Relaxed crystal structures

PdPtF6 (R-3), relaxed in r2SCAN0:
{"group": "R-3", "cell": {"a": 5.044, "c": 14.243}, "sites": [["Pd", "3a", 0, 0, 0], ["Pt", "3b", 0, 0, 0.5], ["F", "18f", 0.0045, 0.312, 0.4214]]}

Pd8Pt7NbF48 (R-3), relaxed in r2SCAN0:
{"group": "R-3", "cell": {"a": 10.16, "c": 28.648}, "sites": [["Pd", "6c", 0, 0, 0.2501], ["Pd", "18f", 0.0075, 0.5029, 0.7486], ["Pt", "3a", 0, 0, 0], ["Pt", "9d", 0.5, 0, 0.5], ["Pt", "9e", 0.5, 0, 0], ["Nb", "3b", 0, 0, 0.5], ["F", "18f", 0.001, 0.3453, 0.9615], ["F", "18f", 0.0021, 0.6569, 0.5383], ["F", "18f", 0.0058, 0.1545, 0.5391], ["F", "18f", 0.0099, 0.8514, 0.9607], ["F", "18f", 0.0131, 0.8345, 0.2943], ["F", "18f", 0.0137, 0.178, 0.8724], ["F", "18f", 0.0141, 0.1819, 0.3735], ["F", "18f", 0.014, 0.8331, 0.7935]]}

Pd8Pt7OsF48 (R-3), relaxed in r2SCAN0:
{"group": "R-3", "cell": {"a": 10.104, "c": 28.528}, "sites": [["Pd", "6c", 0, 0, 0.25], ["Pd", "18f", 0.0018, 0.5008, 0.7497], ["Pt", "3a", 0, 0, 0], ["Pt", "9d", 0.5, 0, 0.5], ["Pt", "9e", 0.5, 0, 0], ["Os", "3b", 0, 0, 0.5], ["F", "18f", 0.0011, 0.1541, 0.5401], ["F", "18f", 0.0012, 0.3453, 0.461], ["F", "18f", 0.002, 0.3459, 0.961], ["F", "18f", 0.0041, 0.8476, 0.9607], ["F", "18f", 0.0114, 0.8318, 0.294], ["F", "18f", 0.0116, 0.8316, 0.7938], ["F", "18f", 0.0134, 0.1774, 0.8726], ["F", "18f", 0.0127, 0.1782, 0.3727]]}

Pd8Pt7TaF48 (P-1), relaxed in r2SCAN0:
{"group": "P-1", "cell": {"a": 10.119, "b": 10.157, "c": 11.176, "alpha": 90.03, "beta": 116.72, "gamma": 119.55}, "sites": [["Pd", "2i", 0.0007, 0.7488, 0.252], ["Pd", "2i", 0.0149, 0.755, 0.7554], ["Pd", "2i", 0.4915, 0.2346, 0.2406], ["Pd", "2i", 0.4978, 0.2419, 0.7557], ["Pt", "1a", 0, 0, 0], ["Pt", "1b", 0, 0, 0.5], ["Pt", "1c", 0, 0.5, 0], ["Pt", "1d", 0.5, 0, 0], ["Pt", "1e", 0.5, 0.5, 0], ["Pt", "1f", 0.5, 0, 0.5], ["Pt", "1g", 0, 0.5, 0.5], ["Ta", "1h", 0.5, 0.5, 0.5], ["F", "2i", 0.0732, 0.9613, 0.3797], ["F", "2i", 0.0759, 0.4542, 0.3796], ["F", "2i", 0.0769, 0.3854, 0.1196], ["F", "2i", 0.0775, 0.4603, 0.8838], ["F", "2i", 0.0794, 0.8864, 0.1192], ["F", "2i", 0.0803, 0.3832, 0.6204], ["F", "2i", 0.0811, 0.9626, 0.8853], ["F", "2i", 0.0828, 0.8878, 0.6183], ["F", "2i", 0.2276, 0.1926, 0.119], ["F", "2i", 0.231, 0.6912, 0.116], ["F", "2i", 0.2334, 0.1899, 0.6144], ["F", "2i", 0.259, 0.7135, 0.6347], ["F", "2i", 0.2675, 0.3177, 0.3858], ["F", "2i", 0.2681, 0.3105, 0.8833], ["F", "2i", 0.2708, 0.8084, 0.3815], ["F", "2i", 0.276, 0.8035, 0.8859], ["F", "2i", 0.4097, 0.1077, 0.8813], ["F", "2i", 0.4105, 0.0208, 0.113], ["F", "2i", 0.4185, 0.1151, 0.3846], ["F", "2i", 0.4254, 0.0387, 0.6195], ["F", "2i", 0.4281, 0.6223, 0.8889], ["F", "2i", 0.4321, 0.5442, 0.123], ["F", "2i", 0.4331, 0.5507, 0.6167], ["F", "2i", 0.434, 0.6188, 0.3839]]}

Pd8Pt7TiF48 (R-3), relaxed in r2SCAN0:
{"group": "R-3", "cell": {"a": 10.118, "c": 28.448}, "sites": [["Pd", "6c", 0, 0, 0.2499], ["Pd", "18f", 0.0016, 0.5008, 0.7498], ["Pt", "3a", 0, 0, 0], ["Pt", "9d", 0.5, 0, 0.5], ["Pt", "9e", 0.5, 0, 0], ["Ti", "3b", 0, 0, 0.5], ["F", "18f", 0.0021, 0.3462, 0.9608], ["F", "18f", 0.0021, 0.3472, 0.4604], ["F", "18f", 0.0027, 0.8469, 0.9607], ["F", "18f", 0.0109, 0.831, 0.794], ["F", "18f", 0.0112, 0.8324, 0.2942], ["F", "18f", 0.0116, 0.1549, 0.5379], ["F", "18f", 0.0135, 0.1775, 0.8727], ["F", "18f", 0.014, 0.1791, 0.3732]]}

Pd8Pt7WF48 (R-3), relaxed in r2SCAN0:
{"group": "R-3", "cell": {"a": 10.118, "c": 28.575}, "sites": [["Pd", "6c", 0, 0, 0.2501], ["Pd", "18f", 0.0035, 0.5015, 0.7494], ["Pt", "3a", 0, 0, 0], ["Pt", "9d", 0.5, 0, 0.5], ["Pt", "9e", 0.5, 0, 0], ["W", "3b", 0, 0, 0.5], ["F", "18f", 0.0001, 0.344, 0.4615], ["F", "18f", 0.0024, 0.1542, 0.5411], ["F", "18f", 0.0016, 0.3454, 0.9612], ["F", "18f", 0.0062, 0.8491, 0.9607], ["F", "18f", 0.0121, 0.8324, 0.2939], ["F", "18f", 0.0127, 0.1791, 0.3727], ["F", "18f", 0.0126, 0.8322, 0.7937], ["F", "18f", 0.0138, 0.1774, 0.8726]]}

Pd8Pt7RuF48 (R-3), relaxed in r2SCAN0:
{"group": "R-3", "cell": {"a": 10.106, "c": 28.492}, "sites": [["Pd", "6c", 0, 0, 0.25], ["Pd", "18f", 0.0013, 0.5006, 0.7498], ["Pt", "3a", 0, 0, 0], ["Pt", "9d", 0.5, 0, 0.5], ["Pt", "9e", 0.5, 0, 0], ["Ru", "3b", 0, 0, 0.5], ["F", "18f", 0.0016, 0.3461, 0.4607], ["F", "18f", 0.0019, 0.346, 0.9608], ["F", "18f", 0.0032, 0.1538, 0.5395], ["F", "18f", 0.0032, 0.8471, 0.9607], ["F", "18f", 0.0112, 0.8314, 0.7939], ["F", "18f", 0.0113, 0.8318, 0.294], ["F", "18f", 0.013, 0.1783, 0.3728], ["F", "18f", 0.0133, 0.1775, 0.8727]]}

Pd8Pt7SnF48 (R-3), relaxed in r2SCAN0:
{"group": "R-3", "cell": {"a": 10.123, "c": 28.57}, "sites": [["Pd", "6c", 0, 0, 0.2499], ["Pd", "18f", 0.0044, 0.502, 0.7492], ["Pt", "3a", 0, 0, 0], ["Pt", "9d", 0.5, 0, 0.5], ["Pt", "9e", 0.5, 0, 0], ["Sn", "3b", 0, 0, 0.5], ["F", "18f", 0.0004, 0.346, 0.4607], ["F", "18f", 0.0018, 0.3454, 0.9613], ["F", "18f", 0.006, 0.1599, 0.5398], ["F", "18f", 0.0063, 0.8491, 0.9608], ["F", "18f", 0.0121, 0.8321, 0.7939], ["F", "18f", 0.012, 0.8329, 0.2941], ["F", "18f", 0.0128, 0.1796, 0.3729], ["F", "18f", 0.0141, 0.1774, 0.8726]]}
